Relaxed structures from a DFT study of SiH3 adsorbed on Ru(10-15)

They can include metastable forms and reference structures, such as a clean host or a free molecule. Learned potentials proposed many of the starting structures, and made any amorphous part.

A slab (H3Ru80Si), relaxed in rev-vdW-DF2 with the first 40 atoms held:
84
Lattice="12.5651 0 0 -1.1695 10.7792 0 0 0 22.5" pbc="T T F"
Ru 6.883 0.747 6
Ru 6.591 3.442 6
Ru 6.299 6.136 6
Ru 6.006 8.831 6
Ru 0.308 0.034 6.134
Ru 0.016 2.728 6.134
Ru -0.276 5.423 6.134
Ru -0.569 8.118 6.134
Ru 4.544 1.856 6.804
Ru 4.252 4.551 6.804
Ru 3.96 7.246 6.804
Ru 3.667 9.941 6.804
Ru 10.535 1.143 6.937
Ru 10.242 3.838 6.937
Ru 9.95 6.533 6.937
Ru 9.657 9.227 6.937
Ru 2.498 0.271 7.607
Ru 2.205 2.966 7.607
Ru 1.913 5.661 7.607
Ru 1.621 8.355 7.607
Ru 8.196 2.252 7.741
Ru 7.903 4.947 7.741
Ru 7.611 7.642 7.741
Ru 7.318 10.337 7.741
Ru 0.159 1.381 8.411
Ru -0.134 4.075 8.411
Ru -0.426 6.77 8.411
Ru -0.718 9.465 8.411
Ru 6.149 0.667 8.544
Ru 5.857 3.362 8.544
Ru 5.564 6.057 8.544
Ru 5.272 8.752 8.544
Ru 10.385 2.49 9.214
Ru 10.092 5.185 9.214
Ru 9.8 7.88 9.214
Ru 9.508 10.574 9.214
Ru 3.81 1.777 9.348
Ru 3.518 4.471 9.348
Ru 3.225 7.166 9.348
Ru 2.933 9.861 9.348
Ru 8.352 0.903 10.002
Ru 8.052 3.601 10.006
Ru 7.764 6.298 10.003
Ru 7.465 8.99 10.017
Ru 1.761 0.192 10.112
Ru 1.478 2.882 10.121
Ru 1.184 5.585 10.122
Ru 0.877 8.276 10.121
Ru 6.003 2.011 10.794
Ru 5.706 4.712 10.795
Ru 5.41 7.401 10.807
Ru 5.109 10.104 10.789
Ru 11.964 1.304 10.915
Ru 11.673 3.993 10.933
Ru 11.383 6.684 10.921
Ru 11.086 9.381 10.924
Ru 3.925 0.424 11.642
Ru 3.637 3.116 11.647
Ru 3.338 5.806 11.647
Ru 3.069 8.499 11.59
Ru 9.627 2.408 11.741
Ru 9.333 5.104 11.742
Ru 9.038 7.785 11.755
Ru 8.734 10.498 11.752
Ru 1.558 1.542 12.329
Ru 1.287 4.225 12.327
Ru 0.971 6.886 12.352
Ru 0.713 9.622 12.433
Ru 7.583 0.852 12.461
Ru 7.247 3.511 12.471
Ru 6.976 6.218 12.466
Ru 6.658 8.9 12.488
Ru 11.886 2.643 13.07
Ru 11.584 5.349 13.071
Ru 11.242 8.006 13.091
Ru 10.956 10.763 13.084
Ru 5.326 1.953 13.233
Ru 5.029 4.643 13.229
Ru 4.726 7.306 13.252
Ru 4.472 10.06 13.314
Si 2.478 8.866 13.926
H -0.38 9.528 13.901
H 3.381 10.328 14.603
H 2.166 8.271 15.267

A slab (H3Ru80Si), relaxed in rev-vdW-DF2 with the first 40 atoms held:
84
Lattice="12.5651 0 0 -1.1695 10.7792 0 0 0 22.5" pbc="T T F"
Ru 6.883 0.747 6
Ru 6.591 3.442 6
Ru 6.299 6.136 6
Ru 6.006 8.831 6
Ru 0.308 0.034 6.134
Ru 0.016 2.728 6.134
Ru -0.276 5.423 6.134
Ru -0.569 8.118 6.134
Ru 4.544 1.856 6.804
Ru 4.252 4.551 6.804
Ru 3.96 7.246 6.804
Ru 3.667 9.941 6.804
Ru 10.535 1.143 6.937
Ru 10.242 3.838 6.937
Ru 9.95 6.533 6.937
Ru 9.657 9.227 6.937
Ru 2.498 0.271 7.607
Ru 2.205 2.966 7.607
Ru 1.913 5.661 7.607
Ru 1.621 8.355 7.607
Ru 8.196 2.252 7.741
Ru 7.903 4.947 7.741
Ru 7.611 7.642 7.741
Ru 7.318 10.337 7.741
Ru 0.159 1.381 8.411
Ru -0.134 4.075 8.411
Ru -0.426 6.77 8.411
Ru -0.718 9.465 8.411
Ru 6.149 0.667 8.544
Ru 5.857 3.362 8.544
Ru 5.564 6.057 8.544
Ru 5.272 8.752 8.544
Ru 10.385 2.49 9.214
Ru 10.092 5.185 9.214
Ru 9.8 7.88 9.214
Ru 9.508 10.574 9.214
Ru 3.81 1.777 9.348
Ru 3.518 4.471 9.348
Ru 3.225 7.166 9.348
Ru 2.933 9.861 9.348
Ru 8.341 0.905 9.994
Ru 8.055 3.601 10.01
Ru 7.765 6.296 10.012
Ru 7.469 8.991 10.008
Ru 1.757 0.189 10.113
Ru 1.465 2.885 10.113
Ru 1.183 5.582 10.119
Ru 0.891 8.274 10.119
Ru 5.999 2.014 10.796
Ru 5.708 4.711 10.794
Ru 5.42 7.406 10.794
Ru 5.126 10.1 10.795
Ru 11.987 1.301 10.922
Ru 11.682 4.014 10.92
Ru 11.378 6.687 10.946
Ru 11.102 9.365 10.92
Ru 3.92 0.426 11.644
Ru 3.629 3.12 11.644
Ru 3.338 5.814 11.644
Ru 3.046 8.511 11.646
Ru 9.621 2.403 11.738
Ru 9.34 5.095 11.739
Ru 9.045 7.806 11.741
Ru 8.744 10.496 11.737
Ru 1.288 4.246 12.322
Ru 0.994 6.923 12.322
Ru 0.705 9.602 12.322
Ru 1.615 1.538 12.371
Ru 7.554 0.821 12.467
Ru 7.254 3.515 12.471
Ru 6.963 6.209 12.47
Ru 6.673 8.906 12.47
Ru 11.806 2.726 13.135
Ru 11.596 5.368 13.094
Ru 11.305 8.025 13.093
Ru 10.945 10.651 13.135
Ru 5.312 1.94 13.229
Ru 5.027 4.635 13.229
Ru 4.736 7.331 13.228
Ru 4.442 10.027 13.227
Si 0.65 1.436 14.556
H 12.008 2.722 14.849
H 11.143 10.702 14.849
H 1.223 1.498 15.933

A slab (H3Ru80Si), relaxed in rev-vdW-DF2 with the first 40 atoms held:
84
Lattice="12.5651 0 0 -1.1695 10.7792 0 0 0 22.5" pbc="T T F"
Ru 6.883 0.747 6
Ru 6.591 3.442 6
Ru 6.299 6.136 6
Ru 6.006 8.831 6
Ru 0.308 0.034 6.134
Ru 0.016 2.728 6.134
Ru -0.276 5.423 6.134
Ru -0.569 8.118 6.134
Ru 4.544 1.856 6.804
Ru 4.252 4.551 6.804
Ru 3.96 7.246 6.804
Ru 3.667 9.941 6.804
Ru 10.535 1.143 6.937
Ru 10.242 3.838 6.937
Ru 9.95 6.533 6.937
Ru 9.657 9.227 6.937
Ru 2.498 0.271 7.607
Ru 2.205 2.966 7.607
Ru 1.913 5.661 7.607
Ru 1.621 8.355 7.607
Ru 8.196 2.252 7.741
Ru 7.903 4.947 7.741
Ru 7.611 7.642 7.741
Ru 7.318 10.337 7.741
Ru 0.159 1.381 8.411
Ru -0.134 4.075 8.411
Ru -0.426 6.77 8.411
Ru -0.718 9.465 8.411
Ru 6.149 0.667 8.544
Ru 5.857 3.362 8.544
Ru 5.564 6.057 8.544
Ru 5.272 8.752 8.544
Ru 10.385 2.49 9.214
Ru 10.092 5.185 9.214
Ru 9.8 7.88 9.214
Ru 9.508 10.574 9.214
Ru 3.81 1.777 9.348
Ru 3.518 4.471 9.348
Ru 3.225 7.166 9.348
Ru 2.933 9.861 9.348
Ru 8.343 0.9 10.01
Ru 8.048 3.604 10.01
Ru 7.755 6.286 10.005
Ru 7.46 8.998 10.005
Ru 1.767 0.191 10.11
Ru 1.479 2.886 10.11
Ru 1.182 5.581 10.112
Ru 0.89 8.275 10.116
Ru 6.008 2.016 10.803
Ru 5.698 4.697 10.792
Ru 5.411 7.405 10.808
Ru 5.11 10.11 10.791
Ru 11.967 1.299 10.931
Ru 11.675 3.993 10.931
Ru 11.383 6.691 10.942
Ru 11.091 9.38 10.941
Ru 3.341 5.818 11.645
Ru 3.048 8.507 11.644
Ru 3.921 0.425 11.657
Ru 9.621 2.406 11.74
Ru 3.631 3.124 11.655
Ru 9.351 5.083 11.737
Ru 9.059 7.799 11.71
Ru 8.762 10.515 11.738
Ru 1.579 1.527 12.316
Ru 1.28 4.234 12.319
Ru 0.984 6.92 12.33
Ru 0.697 9.619 12.326
Ru 7.546 0.836 12.471
Ru 7.257 3.5 12.471
Ru 6.968 6.181 12.563
Ru 6.668 8.935 12.564
Ru 11.885 2.652 13.083
Ru 11.605 5.335 13.086
Ru 11.293 8.042 13.097
Ru 11.021 10.752 13.086
Ru 5.307 1.94 13.231
Ru 4.988 4.609 13.239
Ru 4.65 7.321 13.248
Ru 4.397 10.043 13.237
Si 8.309 7.721 13.922
H 7.378 6.195 14.222
H 7.066 9.007 14.224
H 8.716 7.766 15.361

A slab (H3Ru80Si), relaxed in rev-vdW-DF2 with the first 40 atoms held:
84
Lattice="12.5651 0 0 -1.1695 10.7792 0 0 0 22.5" pbc="T T F"
Ru 6.883 0.747 6
Ru 6.591 3.442 6
Ru 6.299 6.136 6
Ru 6.006 8.831 6
Ru 0.308 0.034 6.134
Ru 0.016 2.728 6.134
Ru -0.276 5.423 6.134
Ru -0.569 8.118 6.134
Ru 4.544 1.856 6.804
Ru 4.252 4.551 6.804
Ru 3.96 7.246 6.804
Ru 3.667 9.941 6.804
Ru 10.535 1.143 6.937
Ru 10.242 3.838 6.937
Ru 9.95 6.533 6.937
Ru 9.657 9.227 6.937
Ru 2.498 0.271 7.607
Ru 2.205 2.966 7.607
Ru 1.913 5.661 7.607
Ru 1.621 8.355 7.607
Ru 8.196 2.252 7.741
Ru 7.903 4.947 7.741
Ru 7.611 7.642 7.741
Ru 7.318 10.337 7.741
Ru 0.159 1.381 8.411
Ru -0.134 4.075 8.411
Ru -0.426 6.77 8.411
Ru -0.718 9.465 8.411
Ru 6.149 0.667 8.544
Ru 5.857 3.362 8.544
Ru 5.564 6.057 8.544
Ru 5.272 8.752 8.544
Ru 10.385 2.49 9.214
Ru 10.092 5.185 9.214
Ru 9.8 7.88 9.214
Ru 9.508 10.574 9.214
Ru 3.81 1.777 9.348
Ru 3.518 4.471 9.348
Ru 3.225 7.166 9.348
Ru 2.933 9.861 9.348
Ru 8.352 0.908 10.003
Ru 8.049 3.599 10.019
Ru 7.767 6.295 10.002
Ru 7.468 8.99 10.006
Ru 1.767 0.19 10.114
Ru 1.455 2.885 10.118
Ru 1.18 5.583 10.114
Ru 0.883 8.274 10.114
Ru 5.993 2.008 10.81
Ru 5.698 4.715 10.81
Ru 5.419 7.403 10.799
Ru 5.126 10.101 10.798
Ru 11.968 1.301 10.931
Ru 11.68 3.992 10.931
Ru 11.382 6.686 10.932
Ru 11.091 9.385 10.935
Ru 3.646 3.123 11.539
Ru 3.919 0.415 11.643
Ru 3.333 5.825 11.642
Ru 3.03 8.508 11.626
Ru 9.33 5.104 11.748
Ru 9.042 7.797 11.741
Ru 8.748 10.489 11.747
Ru 9.617 2.408 11.759
Ru 0.987 6.925 12.328
Ru 0.697 9.617 12.328
Ru 1.581 1.514 12.378
Ru 1.288 4.249 12.383
Ru 7.587 0.821 12.476
Ru 7.245 3.513 12.486
Ru 7.001 6.216 12.476
Ru 6.676 8.906 12.466
Ru 11.843 2.652 13.08
Ru 11.583 5.345 13.078
Ru 11.304 8.046 13.078
Ru 11 10.734 13.08
Ru 4.722 7.371 13.229
Ru 4.437 9.984 13.23
Ru 5.283 1.966 13.267
Ru 4.995 4.602 13.268
Si 2.968 3.048 13.859
H 6.409 0.708 14.05
H 5.828 6.075 14.052
H 2.81 3.02 15.356

A slab (H3Ru80Si), relaxed in rev-vdW-DF2 with the first 40 atoms held:
84
Lattice="12.5651 0 0 -1.1695 10.7792 0 0 0 22.5" pbc="T T F"
Ru 6.883 0.747 6
Ru 6.591 3.442 6
Ru 6.299 6.136 6
Ru 6.006 8.831 6
Ru 0.308 0.034 6.134
Ru 0.016 2.728 6.134
Ru -0.276 5.423 6.134
Ru -0.569 8.118 6.134
Ru 4.544 1.856 6.804
Ru 4.252 4.551 6.804
Ru 3.96 7.246 6.804
Ru 3.667 9.941 6.804
Ru 10.535 1.143 6.937
Ru 10.242 3.838 6.937
Ru 9.95 6.533 6.937
Ru 9.657 9.227 6.937
Ru 2.498 0.271 7.607
Ru 2.205 2.966 7.607
Ru 1.913 5.661 7.607
Ru 1.621 8.355 7.607
Ru 8.196 2.252 7.741
Ru 7.903 4.947 7.741
Ru 7.611 7.642 7.741
Ru 7.318 10.337 7.741
Ru 0.159 1.381 8.411
Ru -0.134 4.075 8.411
Ru -0.426 6.77 8.411
Ru -0.718 9.465 8.411
Ru 6.149 0.667 8.544
Ru 5.857 3.362 8.544
Ru 5.564 6.057 8.544
Ru 5.272 8.752 8.544
Ru 10.385 2.49 9.214
Ru 10.092 5.185 9.214
Ru 9.8 7.88 9.214
Ru 9.508 10.574 9.214
Ru 3.81 1.777 9.348
Ru 3.518 4.471 9.348
Ru 3.225 7.166 9.348
Ru 2.933 9.861 9.348
Ru 8.351 0.904 10.002
Ru 8.051 3.6 10.006
Ru 7.768 6.299 10.004
Ru 7.464 8.988 10.019
Ru 1.762 0.19 10.116
Ru 1.475 2.882 10.12
Ru 1.182 5.58 10.116
Ru 0.87 8.274 10.12
Ru 6.002 2.012 10.801
Ru 5.711 4.712 10.793
Ru 5.412 7.395 10.803
Ru 5.112 10.104 10.814
Ru 11.964 1.305 10.916
Ru 11.672 3.995 10.934
Ru 11.382 6.683 10.917
Ru 11.101 9.383 10.939
Ru 3.063 8.514 11.541
Ru 3.914 0.433 11.639
Ru 3.623 3.13 11.635
Ru 3.331 5.804 11.644
Ru 9.623 2.407 11.743
Ru 9.331 5.103 11.746
Ru 9.032 7.789 11.76
Ru 8.739 10.499 11.751
Ru 1.563 1.54 12.329
Ru 1.279 4.223 12.328
Ru 0.991 6.897 12.38
Ru 0.726 9.632 12.429
Ru 7.587 0.824 12.48
Ru 7.252 3.521 12.468
Ru 6.992 6.202 12.463
Ru 6.655 8.891 12.491
Ru 11.881 2.649 13.07
Ru 11.583 5.353 13.071
Ru 11.239 8.015 13.094
Ru 10.964 10.762 13.087
Ru 5.3 1.973 13.231
Ru 5.023 4.638 13.221
Ru 4.705 7.317 13.249
Ru 4.405 9.997 13.272
Si 2.437 8.381 13.871
H -0.412 9.526 13.91
H 6.437 0.685 14.047
H 2.186 8.411 15.355
